Relaxed point defects in BaSiO3 (R-3m)

Each is one defect in a periodic cell, named by the atoms that it adds and removes. Nearby atoms may have rearranged, and its site needn't be the most stable one. Unless it was free, the lattice is the bulk crystal's, which may come from another functional.

One interstitial Cu atom (Ba18CuO54Si18, charge +1), loosely relaxed in r2SCAN:
91
Lattice="-2.7759 -8.0134 6.6555 -8.3278 1.6027 6.6555 -8.3278 -1.6027 -6.6555" pbc="T T T"
Ba -8.322 -1.601 -6.639
O -9.926 -2.539 -4.469
Si -11.105 -3.222 -3.297
Ba -8.312 -1.615 -2.425
O -6.739 -3.888 -2.164
O -11.106 -1.864 -2.189
O -5.553 -1.852 -2.154
O -9.928 -3.894 -2.142
Si -11.103 -3.233 -0.918
Si -5.571 -3.217 -0.932
O -9.719 -7.209 -0.011
Ba -13.873 -4.802 0.002
O -11.101 -4.809 0.008
Ba -8.33 -4.809 0.002
O -12.486 -2.389 0
O -9.724 -2.395 -0.001
O -6.947 -2.409 -0.006
O -4.179 -2.418 0.046
Si -11.106 -6.408 0.933
Si -13.887 -1.611 0.918
Si -8.32 -1.613 0.918
Si -2.776 -1.609 1.014
Cu -11.1 0 2.041
O -11.096 -7.767 2.145
O -15.486 -5.723 2.149
O -12.274 -5.728 2.15
O -9.919 -5.73 2.157
O -6.729 -5.728 2.152
O -13.879 -2.958 2.163
O -8.327 -2.961 2.162
O -2.776 -2.972 2.193
O -15.055 -0.923 2.158
O -12.736 -0.936 2.164
O -9.471 -0.943 2.161
O -7.15 -0.926 2.157
O -3.955 -0.936 2.185
Ba -13.877 -8.016 2.346
Ba -8.344 -7.999 2.397
Ba -16.653 -3.2 2.403
Ba -11.103 -3.227 2.409
Ba -5.555 -3.209 2.401
Si -11.093 -6.407 3.311
Si -5.553 -6.388 3.326
Si -13.897 -1.611 3.337
Si -8.31 -1.616 3.338
Ba -13.879 -4.783 4.228
Ba -5.573 -0.013 4.228
Ba -8.329 -4.813 4.252
Ba -2.782 -4.811 4.255
O -15.495 -7.082 4.439
O -12.267 -7.084 4.439
O -9.923 -7.09 4.486
O -6.724 -7.088 4.488
O -4.383 -7.088 4.489
O -11.101 -5.05 4.485
O -16.663 -5.05 4.484
O -5.552 -5.042 4.483
O -12.709 -2.277 4.5
O -9.502 -2.281 4.496
O -7.143 -2.289 4.492
O -3.955 -2.291 4.514
O -8.33 -0.251 4.499
Ba -11.105 0.001 4.591
Si -16.679 -6.394 5.705
Si -11.08 -6.396 5.706
Si -5.553 -6.386 5.708
Si -8.311 -1.618 5.722
Ba -13.878 -8.006 6.18
O -16.645 -8.014 6.638
O -11.116 -8.016 6.639
O -15.263 -5.617 6.635
O -12.498 -5.619 6.636
O -9.715 -5.604 6.644
O -6.934 -5.601 6.644
O -4.167 -5.604 6.644
O -13.888 -3.21 6.647
O -8.323 -3.204 6.649
O -6.931 -0.804 6.649
Ba -8.339 -8.004 6.667
O -5.552 -7.999 6.696
Ba -11.106 -3.22 6.667
O -9.703 -0.816 6.701
Si -13.884 -4.793 7.566
Si -8.323 -4.8 7.583
O -8.332 -6.16 8.798
O -13.882 -6.129 8.806
O -12.703 -4.126 8.807
O -9.508 -4.12 8.807
Ba -11.085 -6.399 9.047
Si -8.34 -4.801 9.965
O -9.513 -5.485 11.141

One interstitial Cu atom (Ba18CuO54Si18, charge +3, atomic moments summing to 1.9 μB), loosely relaxed in r2SCAN:
91
Lattice="-2.7759 -8.0134 6.6555 -8.3278 1.6027 6.6555 -8.3278 -1.6027 -6.6555" pbc="T T T"
Ba -8.329 -1.606 -6.651
O -9.936 -2.557 -4.466
Si -11.118 -3.232 -3.292
Ba -8.315 -1.625 -2.432
O -6.739 -3.895 -2.17
O -11.116 -1.877 -2.192
O -5.551 -1.859 -2.159
O -9.941 -3.902 -2.136
Si -11.114 -3.242 -0.911
Si -5.572 -3.221 -0.92
O -9.717 -7.22 -0.008
O -11.105 -4.81 0.012
Ba -8.344 -4.826 -0.019
O -12.485 -2.383 0.006
O -9.732 -2.386 -0.002
O -6.956 -2.417 0
O -13.858 -0.017 -0.016
O -8.362 -0.015 -0.017
Ba -5.564 0.002 0.007
O -2.784 0.007 0.046
O -4.197 -2.435 0.055
Si -11.109 -6.418 0.92
Si -13.894 -1.622 0.876
Si -8.331 -1.618 0.878
Si -2.786 -1.619 1.02
Cu -11.12 -0.004 2.044
O -11.101 -7.774 2.139
O -6.718 -5.81 2.144
O -15.486 -5.723 2.138
O -12.274 -5.738 2.143
O -14.989 -0.909 2.15
O -9.925 -5.739 2.16
O -2.784 -2.984 2.199
O -13.836 -2.921 2.155
O -8.381 -2.921 2.155
O -3.966 -0.951 2.186
O -12.679 -0.904 2.166
O -9.548 -0.907 2.161
O -7.224 -0.913 2.152
Ba -13.896 -8.019 2.333
Ba -8.384 -7.988 2.398
Ba -11.107 -3.275 2.412
Ba -16.663 -3.223 2.399
Ba -5.569 -3.225 2.406
Si -11.103 -6.42 3.309
Si -5.554 -6.402 3.344
Si -13.897 -1.618 3.355
Si -8.328 -1.617 3.355
Ba -13.89 -4.798 4.216
Ba -5.576 -0.008 4.225
Ba -8.333 -4.819 4.262
Ba -2.772 -4.824 4.259
O -15.498 -7.089 4.43
O -12.273 -7.092 4.428
O -9.935 -7.102 4.489
O -6.725 -7.107 4.483
O -4.391 -7.106 4.486
O -16.664 -5.059 4.485
O -11.115 -5.065 4.485
O -5.557 -5.055 4.472
O -12.71 -2.282 4.495
O -9.522 -2.278 4.489
O -7.16 -2.291 4.484
O -3.965 -2.297 4.52
O -8.353 -0.259 4.499
Ba -11.114 -0.008 4.662
Si -16.684 -6.406 5.702
Si -11.086 -6.405 5.71
Si -5.56 -6.391 5.722
Si -8.324 -1.631 5.736
Ba -13.888 -8.013 6.116
O -15.253 -5.634 6.634
O -12.517 -5.638 6.637
O -9.728 -5.616 6.641
O -6.942 -5.609 6.63
O -4.171 -5.613 6.637
O -8.33 -3.212 6.636
Ba -5.55 -3.214 6.648
O -13.896 -3.217 6.65
Ba -11.107 -3.227 6.667
O -9.708 -0.83 6.708
O -6.937 -0.812 6.654
Si -13.889 -4.804 7.522
Si -8.323 -4.806 7.576
O -13.889 -6.211 8.806
O -8.335 -6.164 8.79
O -12.722 -4.2 8.799
O -9.508 -4.125 8.803
Ba -11.053 -6.381 9.053
Si -8.334 -4.805 9.959
O -9.513 -5.492 11.139

One interstitial Cu atom (Ba18CuO54Si18, charge -1), loosely relaxed in r2SCAN:
91
Lattice="-2.7759 -8.0134 6.6555 -8.3278 1.6027 6.6555 -8.3278 -1.6027 -6.6555" pbc="T T T"
O -9.947 -2.509 -4.482
Ba -8.318 -1.598 -2.475
Cu -8.316 -4.779 -2.406
O -9.962 -3.876 -2.159
O -6.668 -3.88 -2.163
O -11.08 -1.835 -2.18
O -5.547 -1.838 -2.173
Si -11.078 -3.17 -0.908
Si -5.551 -3.185 -0.902
O -9.65 -2.436 -0.066
O -6.999 -2.431 -0.074
O -14.777 -2.124 -0.098
O -8.358 -0.065 -0.1
Ba -5.588 -0.017 -0.059
O -12.456 -7.193 -0.005
O -9.705 -7.19 0.011
O -11.077 -4.826 0.002
O -5.554 -4.808 0.012
O -12.26 -2.381 0.082
O -4.366 -2.397 0.08
Ba -8.321 -4.831 0.33
Si -8.33 -1.608 0.807
Si -11.121 -6.418 0.914
Si -2.885 -1.512 0.947
Si -13.716 -1.511 0.965
O -9.505 -0.929 2.05
O -7.142 -0.92 2.037
O -11.101 -7.764 2.147
O -8.318 -2.966 2.101
O -15.467 -5.753 2.193
O -12.274 -5.723 2.159
O -9.926 -5.728 2.187
O -6.706 -5.717 2.197
O -13.807 -2.933 2.192
O -2.816 -2.943 2.204
O -14.992 -0.893 2.182
O -12.627 -0.884 2.186
O -3.984 -0.887 2.171
Ba -13.858 -7.997 2.396
Ba -8.315 -8.001 2.413
Ba -11.097 -3.212 2.398
Ba -5.53 -3.21 2.397
Si -8.314 -1.587 3.156
Si -16.646 -6.403 3.343
Si -11.099 -6.407 3.318
Si -5.539 -6.406 3.343
Si -13.849 -1.592 3.333
Si -2.777 -1.597 3.324
Ba -13.851 -4.795 4.244
Ba -11.11 0.027 4.244
Ba -5.508 0.031 4.239
Ba -8.32 -4.834 4.285
Ba -2.777 -4.812 4.259
O -9.5 -2.271 4.346
O -7.121 -2.269 4.336
O -8.312 -0.213 4.321
O -15.453 -7.065 4.497
O -12.279 -7.077 4.473
O -9.928 -7.105 4.459
O -6.728 -7.093 4.477
O -4.374 -7.093 4.507
O -16.645 -5.073 4.524
O -11.087 -5.055 4.5
O -5.55 -5.054 4.519
O -12.676 -2.252 4.524
O -3.956 -2.247 4.526
Si -8.312 -1.584 5.451
Si -11.091 -6.431 5.71
Si -16.614 -6.401 5.765
Si -5.571 -6.422 5.752
Ba -13.831 -7.974 6.613
O -12.504 -5.595 6.645
O -8.371 -3.691 6.581
Ba -11.064 -3.184 6.644
Ba -5.576 -3.155 6.62
O -10.162 -0.593 6.563
Ba -8.3 1.557 6.613
O -5.605 -7.905 6.699
O -16.521 -7.821 6.746
O -9.827 -5.79 6.709
O -6.876 -5.705 6.703
O -15.224 -5.532 6.651
Si -8.289 -4.94 7.622
Si -13.851 -4.797 7.584
Ba -8.31 -1.592 8.28
O -8.313 -6.207 8.832
O -13.867 -6.148 8.812
O -12.686 -4.118 8.831
O -9.502 -4.168 8.87
Ba -11.107 -6.394 9.02
O -9.471 -5.496 11.185

One interstitial Cu atom (Ba18CuO54Si18, atomic moments summing to 0.7 μB), loosely relaxed in r2SCAN:
91
Lattice="-2.7759 -8.0134 6.6555 -8.3278 1.6027 6.6555 -8.3278 -1.6027 -6.6555" pbc="T T T"
O -9.924 -2.514 -4.498
Ba -8.318 -1.594 -2.45
Cu -8.324 -4.8 -2.244
O -9.956 -3.865 -2.173
O -6.678 -3.873 -2.171
O -11.083 -1.84 -2.187
O -5.547 -1.845 -2.175
Si -11.091 -3.173 -0.921
Si -5.536 -3.186 -0.913
O -14.915 -2.195 -0.091
O -8.34 -0.038 -0.067
O -12.46 -7.194 -0.011
O -9.696 -7.189 0.005
O -11.076 -4.81 -0.001
O -5.551 -4.8 0.009
O -12.332 -2.386 0.042
O -9.665 -2.424 -0.046
O -6.972 -2.422 -0.044
O -4.282 -2.4 0.04
Ba -5.568 -0.015 -0.038
Ba -8.317 -4.82 0.393
Si -8.326 -1.595 0.825
Si -11.116 -6.414 0.915
Si -13.78 -1.541 0.933
Si -2.824 -1.545 0.916
Ba -16.633 -3.199 1.785
O -11.097 -7.759 2.145
O -8.318 -2.957 2.135
O -9.501 -0.921 2.077
O -7.141 -0.915 2.077
O -3.958 -0.902 2.145
O -15.466 -5.741 2.173
O -12.271 -5.722 2.151
O -9.928 -5.727 2.191
O -6.701 -5.721 2.196
O -13.837 -2.943 2.173
O -2.784 -2.947 2.168
O -15.017 -0.903 2.17
O -12.657 -0.9 2.159
Ba -13.865 -8.003 2.379
Ba -8.318 -8.021 2.398
Ba -11.114 -3.199 2.387
Ba -5.517 -3.195 2.397
Si -8.318 -1.582 3.18
Si -11.101 -6.407 3.32
Si -5.533 -6.407 3.335
Si -13.854 -1.592 3.314
Si -2.774 -1.591 3.302
Ba -13.854 -4.801 4.25
Ba -11.123 0.028 4.235
Ba -5.507 0.023 4.242
Ba -8.318 -4.835 4.3
Ba -2.772 -4.808 4.254
O -9.516 -2.271 4.393
O -7.152 -2.265 4.404
O -8.33 -0.222 4.387
O -15.459 -7.074 4.486
O -12.274 -7.08 4.478
O -9.925 -7.098 4.469
O -6.724 -7.092 4.472
O -4.369 -7.09 4.498
O -16.641 -5.085 4.501
O -11.089 -5.051 4.494
O -5.545 -5.054 4.506
O -12.688 -2.261 4.502
O -3.946 -2.258 4.498
Si -8.356 -1.585 5.465
Si -11.085 -6.417 5.71
Si -5.568 -6.422 5.735
Si -16.619 -6.414 5.751
Ba -13.841 -7.985 6.617
O -15.237 -5.553 6.649
O -12.492 -5.598 6.647
O -8.345 -3.552 6.576
Ba -11.094 -3.201 6.643
Ba -5.549 -3.183 6.623
O -10.009 -0.644 6.553
O -16.558 -7.882 6.706
O -5.583 -7.943 6.668
O -9.785 -5.727 6.687
O -6.895 -5.682 6.676
Si -8.304 -4.885 7.588
Si -13.852 -4.806 7.579
O -13.864 -6.151 8.806
O -8.316 -6.186 8.809
O -12.686 -4.119 8.815
O -9.497 -4.15 8.838
Ba -11.099 -6.394 9.025
Si -8.316 -4.813 9.973
O -9.474 -5.493 11.163
Ba -11.077 -6.406 13.285

One interstitial Cu atom (Ba18CuO54Si18, charge +2, atomic moments summing to 0.9 μB), loosely relaxed in r2SCAN:
91
Lattice="-2.7759 -8.0134 6.6555 -8.3278 1.6027 6.6555 -8.3278 -1.6027 -6.6555" pbc="T T T"
O -9.929 -2.544 -4.466
Si -11.108 -3.229 -3.291
Ba -8.308 -1.614 -2.424
O -6.727 -3.881 -2.17
O -11.105 -1.868 -2.194
O -5.542 -1.842 -2.151
O -9.928 -3.892 -2.133
Si -11.106 -3.234 -0.915
Si -5.565 -3.214 -0.927
Ba -11.096 -9.613 0.008
O -9.712 -7.211 -0.01
Ba -13.874 -4.803 -0.005
O -11.1 -4.803 0.012
Ba -8.337 -4.815 -0.01
O -5.565 -4.813 -0.006
O -15.254 -2.403 -0.001
O -12.475 -2.377 0
O -9.725 -2.382 0.003
O -6.95 -2.411 0
O -8.356 -0.01 -0.015
O -4.189 -2.424 0.057
Si -11.107 -6.409 0.927
Si -13.873 -1.6 0.893
Si -8.323 -1.622 0.889
Si -2.781 -1.616 1.027
Cu -11.076 0.016 2.048
O -11.098 -7.769 2.138
O -6.727 -5.773 2.149
O -15.477 -5.715 2.141
O -12.275 -5.73 2.144
O -9.922 -5.732 2.158
O -2.782 -2.981 2.199
O -13.83 -2.911 2.158
O -8.362 -2.936 2.159
O -14.995 -0.903 2.154
O -12.66 -0.894 2.165
O -9.52 -0.91 2.161
O -7.212 -0.91 2.156
O -3.96 -0.942 2.189
Ba -13.882 -8.014 2.328
Ba -8.373 -7.987 2.398
Ba -11.105 -3.257 2.412
Ba -16.652 -3.203 2.402
Ba -5.562 -3.215 2.408
Si -11.1 -6.412 3.309
Si -5.569 -6.395 3.344
Si -13.875 -1.594 3.352
Si -8.323 -1.624 3.355
Ba -13.878 -4.783 4.221
Ba -5.574 -0.014 4.233
Ba -8.327 -4.81 4.26
Ba -2.777 -4.809 4.264
O -15.492 -7.077 4.43
O -12.271 -7.087 4.43
O -9.929 -7.091 4.489
O -6.731 -7.098 4.489
O -4.391 -7.096 4.489
O -11.104 -5.056 4.486
O -16.656 -5.047 4.488
O -5.556 -5.047 4.478
O -12.697 -2.272 4.502
O -9.514 -2.281 4.494
O -7.15 -2.288 4.489
O -3.958 -2.291 4.521
O -8.34 -0.254 4.499
Ba -11.107 -0.002 4.656
Si -16.68 -6.394 5.703
Si -11.085 -6.398 5.707
Si -5.554 -6.385 5.72
Si -8.314 -1.62 5.734
Ba -13.879 -8.007 6.133
O -16.627 -8.016 6.636
O -15.254 -5.625 6.638
O -12.514 -5.626 6.633
O -9.723 -5.608 6.646
O -6.936 -5.601 6.638
O -4.166 -5.604 6.638
O -8.323 -3.202 6.644
Ba -8.34 -8.006 6.662
O -5.555 -7.999 6.704
Ba -11.106 -3.219 6.665
O -9.699 -0.82 6.711
Si -13.897 -4.794 7.535
Si -8.318 -4.794 7.581
O -13.876 -6.187 8.805
O -8.329 -6.154 8.795
O -12.725 -4.189 8.802
O -9.505 -4.115 8.806
Ba -11.054 -6.377 9.055
Si -8.329 -4.79 9.96
O -9.504 -5.483 11.139
